Relaxed surfaces of Na2BClH4 (P4/nbm)

Miller indices refer to the conventional cell with roughly a = 5.7 Å, c = 5.7 Å. A slab's termination, or an adsorbate's site, needn't be the most stable one. Unless it was free, the lattice is the bulk crystal's, which may come from another functional.

A (100) slab (4 B, 4 Cl, 16 H and 8 Na atoms), relaxed in r2SCAN+rVV10:
32
Lattice="5.7345 0 0 0 5.7609 0 0 0 24.8253" pbc="T T F"
H 2.154 0.692 7.27
H 3.581 5.069 7.27
B 2.867 0 7.979
Na 0 0 8.121
Cl 0 2.88 8.155
Na 2.867 2.88 8.224
H 3.552 0.71 8.702
H 2.183 5.051 8.702
H 0.714 0.693 10.28
H 5.021 5.068 10.28
Na 2.867 0 10.947
B 0 0 10.983
Na 0 2.88 10.967
Cl 2.867 2.88 10.999
H 5.046 0.718 11.685
H 0.689 5.043 11.685
H 2.178 0.718 13.14
H 3.556 5.043 13.14
B 2.867 0 13.842
Cl 0 2.88 13.826
Na 0 0 13.878
Na 2.867 2.88 13.858
H 3.581 0.693 14.545
H 2.153 5.068 14.545
H 0.685 0.71 16.123
H 5.05 5.051 16.123
Na 0 2.88 16.602
Na 2.867 0 16.704
Cl 2.867 2.88 16.67
B 0 0 16.846
H 5.021 0.692 17.555
H 0.714 5.069 17.555

A (001) slab (4 B, 4 Cl, 16 H and 8 Na atoms), relaxed in r2SCAN+rVV10 with the first 16 atoms held:
32
Lattice="5.7345 0 0 0 5.7345 0 0 0 24.1675" pbc="T T F"
H 3.569 0.702 9.584
H 0.702 2.165 9.584
H 5.033 3.569 9.584
H 2.165 5.033 9.584
Na 0 0 10.29
B 2.867 0 10.29
B 0 2.867 10.29
Na 2.867 2.867 10.29
H 2.165 0.702 10.997
H 5.033 2.165 10.997
H 0.702 3.569 10.997
H 3.569 5.033 10.997
Cl 0 0 13.171
Na 2.867 0 13.171
Na 0 2.867 13.171
Cl 2.867 2.867 13.171
Cl 0 0 7.379
Na 2.867 0 7.446
Na 0 2.867 7.446
Cl 2.867 2.867 7.379
H 3.564 0.697 15.381
H 0.697 2.17 15.381
H 5.038 3.564 15.381
H 2.17 5.038 15.381
Na 0 0 15.972
Na 2.867 2.867 15.972
B 2.867 0 16.104
B 0 2.867 16.104
H 2.167 0.7 16.817
H 5.035 2.167 16.817
H 0.7 3.567 16.817
H 3.567 5.035 16.817

A (210) slab (8 B, 8 Cl, 32 H and 16 Na atoms), relaxed in r2SCAN+rVV10:
64
Lattice="5.7609 0 0 0 12.8227 0 0 0 26.3604" pbc="T T F"
Na 0.009 12.604 7.512
Cl 2.894 12.617 7.474
H 0.674 10.363 7.654
H 5.077 9.09 8.335
B 0.001 10.056 8.623
Na 2.881 10.184 8.809
H 5.151 1.574 8.88
H 5.044 10.984 8.962
H 0.688 0.235 9.633
H 0.73 9.801 9.57
Na 2.908 1.052 9.923
B 0.044 1.25 9.859
H 0.801 2.16 10.143
Cl 2.879 7.679 10.083
Na 5.757 7.668 10.076
H 0.634 5.456 10.267
H 5.06 1.014 10.798
H 4.973 4.242 10.91
B 5.718 5.149 11.235
Na 0.005 11.483 11.224
Cl 2.889 11.474 11.288
Na 2.855 5.263 11.425
H 5.066 6.102 11.633
H 5.079 9.258 11.66
H 0.685 4.794 12.152
H 0.717 8.012 12.335
Na 0.003 2.584 12.402
Cl 2.881 2.566 12.398
Na 2.889 8.949 12.587
B 0.014 8.965 12.617
H 0.704 0.3 12.803
H 0.719 9.912 12.912
H 5.042 11.887 13.449
H 5.057 8.675 13.557
B 5.746 0.011 13.744
Na 2.872 0.027 13.774
H 5.044 0.964 14.026
Cl 2.88 6.41 13.962
Na 5.758 6.392 13.958
H 5.076 4.182 14.209
H 0.695 2.874 14.728
H 0.682 12.54 14.7
Na 2.906 3.713 14.935
B 0.043 3.827 15.125
Cl 2.872 10.324 15.072
Na 5.756 10.316 15.136
H 0.788 4.734 15.451
H 0.701 7.962 15.562
H 5.126 3.52 16.094
H 4.96 6.816 16.218
Na 0.004 1.308 16.284
Cl 2.882 1.297 16.278
Na 2.853 7.924 16.437
B 5.717 7.726 16.502
H 5.073 8.741 16.728
H 5.031 11.998 16.791
H 0.717 10.815 17.399
H 0.61 7.402 17.48
Na 2.88 11.614 17.551
B 5.76 11.743 17.737
H 0.684 12.709 18.025
H 5.087 11.436 18.707
Na 5.752 9.195 18.849
Cl 2.867 9.182 18.886

A (102) slab (8 B, 8 Cl, 32 H and 16 Na atoms), relaxed in r2SCAN+rVV10 with the first 26 atoms held:
64
Lattice="5.7345 0 0 0 12.8345 0 0 0 27.3489" pbc="T T F"
H 0.702 1.665 11.901
H 3.569 4.861 11.876
B 0 2.609 12.217
Na 2.867 2.609 12.217
Na 0 9.027 12.217
Cl 2.867 9.027 12.217
H 0.702 3.554 12.533
H 3.569 0.357 12.558
H 5.033 2.299 13.163
H 2.165 11.938 13.188
Na 0 0.047 13.504
B 2.867 0.047 13.504
Cl 0 6.465 13.504
Na 2.867 6.465 13.504
H 2.165 0.991 13.82
H 5.033 10.63 13.845
H 3.569 12.572 14.45
H 0.702 9.376 14.475
Na 0 3.902 14.791
Cl 2.867 3.902 14.791
B 0 10.32 14.791
Na 2.867 10.32 14.791
H 3.569 8.068 15.132
H 0.702 11.264 15.107
H 5.033 10.009 15.737
H 2.165 6.813 15.762
H 3.761 10.719 7.506
H 2.259 9.465 7.884
B 2.939 10.376 8.34
H 5.067 8.022 8.637
Na 0.056 10.305 8.576
H 2.239 11.342 8.629
H 0.696 6.716 9.239
H 3.506 9.978 9.351
B 0.033 7.682 9.578
Na 2.901 7.768 9.684
H 0.766 8.599 9.916
H 3.599 5.438 9.953
H 5.071 7.404 10.543
H 2.189 4.199 10.575
B 2.887 5.147 10.901
Na 0.014 5.205 11.022
Na 2.859 11.438 10.972
Cl 5.731 11.513 10.997
H 5.046 2.899 11.248
H 2.184 6.099 11.206
Na 2.847 1.31 16.017
Cl 5.712 1.333 16.065
B 2.864 7.764 16.071
Na 5.724 7.766 16.077
H 2.157 8.708 16.376
H 5.037 5.393 16.463
H 3.57 7.477 17.019
H 0.776 4.269 17.215
Na 5.707 11.684 17.289
B 5.734 5.18 17.444
Na 2.856 5.333 17.446
Cl 2.846 11.69 17.357
H 0.619 6.204 17.692
H 5.035 4.869 18.399
Na 2.833 9.181 18.574
Cl 5.698 9.249 18.615
Na 5.648 6.804 19.738
Cl 2.802 6.752 19.863

A (102) slab (8 B, 8 Cl, 32 H and 16 Na atoms), relaxed in r2SCAN+rVV10:
64
Lattice="5.7345 0 0 0 12.8345 0 0 0 24.5109" pbc="T T F"
H 3.693 8.021 6.804
H 2.283 6.68 7.254
B 2.863 7.69 7.637
Cl 5.729 1.052 7.766
H 2.083 8.619 7.801
Na 2.869 1.006 7.884
Na 5.719 7.637 7.88
H 5.015 5.449 8.056
H 0.727 4.233 8.623
H 3.421 7.452 8.705
B 5.73 5.132 8.993
Na 2.854 5.279 9.14
Cl 2.866 11.49 9.116
H 3.454 2.917 9.222
Na 5.728 11.568 9.154
H 0.665 6.085 9.367
H 5.046 4.773 9.939
H 2.147 1.636 10.007
Na 5.732 2.548 10.147
B 2.845 2.606 10.238
Na 2.824 8.989 10.265
Cl 5.71 8.994 10.296
H 2.142 3.533 10.595
H 5.024 0.354 10.702
H 3.629 2.334 11.129
H 0.681 11.929 11.344
Na 2.87 0.021 11.611
Na 5.72 6.426 11.641
B 5.723 0.049 11.65
Cl 2.862 6.456 11.655
H 0.701 0.991 11.948
H 3.581 10.565 11.913
H 2.166 9.329 12.563
H 5.021 12.589 12.598
Cl 0.005 3.864 12.855
Na 2.882 3.894 12.87
B 2.879 10.27 12.861
Na 5.731 10.299 12.9
H 2.186 11.225 13.167
H 4.973 7.986 13.381
H 3.577 9.966 13.809
H 0.726 6.787 13.916
Na 0.043 1.331 14.246
Cl 2.891 1.326 14.215
B 0.023 7.713 14.273
Na 2.87 7.771 14.364
H 0.721 8.684 14.503
H 3.556 5.547 14.572
H 2.202 4.234 15.143
H 5.148 7.403 15.289
Na 0.013 5.041 15.371
Na 2.874 11.586 15.357
Cl 0.001 11.664 15.395
B 2.871 5.187 15.518
H 5.181 2.868 15.805
H 2.141 6.087 15.888
H 3.587 4.87 16.455
Na 2.882 2.683 16.631
Na 5.733 9.313 16.627
H 0.784 1.701 16.71
Cl 2.873 9.268 16.745
B 0.004 2.629 16.874
H 0.584 3.639 17.256
H 4.909 2.299 17.707

A (001) slab (4 B, 4 Cl, 16 H and 8 Na atoms), relaxed in r2SCAN+rVV10:
32
Lattice="5.7345 0 0 0 5.7345 0 0 0 26.3418" pbc="T T F"
Cl 2.867 2.867 7.255
Na 2.867 0 7.369
H 3.668 0.598 9.475
H 0.593 2.081 9.523
H 5.142 3.654 9.523
H 2.067 5.136 9.475
Na 2.867 2.867 9.966
B 2.867 0 10.182
B 0 2.867 10.242
Na 0 0 10.514
H 2.275 0.794 10.887
H 3.46 4.94 10.887
H 4.943 2.271 10.961
H 0.792 3.463 10.961
Cl 2.867 2.867 13.149
Cl 0 0 13.193
Na 2.867 0 13.19
Na 0 2.867 13.152
H 3.659 0.596 15.381
H 2.075 5.138 15.381
H 0.593 2.073 15.455
H 5.142 3.661 15.455
Na 2.867 2.867 15.828
B 2.867 0 16.099
B 0 2.867 16.16
Na 0 0 16.376
H 2.275 0.786 16.819
H 3.46 4.948 16.819
H 4.934 2.269 16.867
H 0.801 3.465 16.867
Na 0 2.867 18.973
Cl 0 0 19.087

A (001) slab (6 B, 6 Cl, 24 H and 12 Na atoms), relaxed in r2SCAN+rVV10 with the first 16 atoms held:
48
Lattice="5.7345 0 0 0 5.7345 0 0 0 29.9284" pbc="T T F"
Cl 0 0 13.171
Na 2.867 0 13.171
Na 0 2.867 13.171
Cl 2.867 2.867 13.171
H 3.569 0.702 15.345
H 0.702 2.165 15.345
H 5.033 3.569 15.345
H 2.165 5.033 15.345
Na 0 0 16.051
B 2.867 0 16.051
B 0 2.867 16.051
Na 2.867 2.867 16.051
H 2.165 0.702 16.757
H 5.033 2.165 16.757
H 0.702 3.569 16.757
H 3.569 5.033 16.757
Cl 0 0 7.374
Na 2.867 0 7.446
Na 0 2.867 7.446
Cl 2.867 2.867 7.374
H 3.569 0.702 9.589
H 0.702 2.165 9.589
H 5.032 3.569 9.589
H 2.165 5.032 9.589
Na 0 0 10.273
B 2.867 0 10.294
B 0 2.867 10.294
Na 2.867 2.867 10.273
H 2.165 0.702 10.999
H 5.033 2.165 10.999
H 0.702 3.569 10.999
H 3.569 5.033 10.999
Cl 0 0 18.917
Na 2.867 0 18.948
Na 0 2.867 18.948
Cl 2.867 2.867 18.917
H 3.565 0.697 21.146
H 0.697 2.17 21.146
H 5.037 3.565 21.146
H 2.17 5.037 21.146
Na 0 0 21.723
Na 2.867 2.867 21.723
B 2.867 0 21.869
B 0 2.867 21.869
H 2.167 0.7 22.583
H 5.035 2.167 22.583
H 0.7 3.567 22.583
H 3.567 5.035 22.583

A (100) slab (6 B, 6 Cl, 24 H and 12 Na atoms), relaxed in r2SCAN+rVV10 with the first 20 atoms held:
48
Lattice="5.7345 0 0 0 5.7609 0 0 0 30.5598" pbc="T T F"
H 5.033 0.706 11.681
H 0.702 5.055 11.681
H 2.165 0.706 13.144
H 3.569 5.055 13.144
Na 0 0 13.846
B 2.867 0 13.846
Cl 0 2.88 13.846
Na 2.867 2.88 13.846
H 3.569 0.706 14.548
H 2.165 5.055 14.548
H 0.702 0.706 16.012
H 5.033 5.055 16.012
B 0 0 16.714
Na 2.867 0 16.714
Na 0 2.88 16.714
Cl 2.867 2.88 16.714
H 5.033 0.706 17.415
H 0.702 5.055 17.415
H 2.165 0.706 18.879
H 3.569 5.055 18.879
H 2.153 0.691 7.278
H 3.581 5.07 7.278
B 2.867 0 7.987
Na 0 0 8.123
Cl 0 2.88 8.161
Na 2.867 2.88 8.231
H 3.552 0.71 8.71
H 2.182 5.051 8.71
H 0.704 0.704 10.277
H 5.03 5.057 10.277
Na 2.867 0 10.949
B 0 0 10.979
Na 0 2.88 10.984
Cl 2.867 2.88 11.006
Na 0 0 19.611
B 2.867 0 19.581
Cl 0 2.88 19.553
Na 2.867 2.88 19.576
H 3.572 0.704 20.282
H 2.163 5.057 20.282
H 0.685 0.71 21.85
H 5.05 5.051 21.85
Na 0 2.88 22.329
Na 2.867 0 22.436
Cl 2.867 2.88 22.399
B 0 0 22.573
H 5.02 0.691 23.282
H 0.714 5.07 23.282
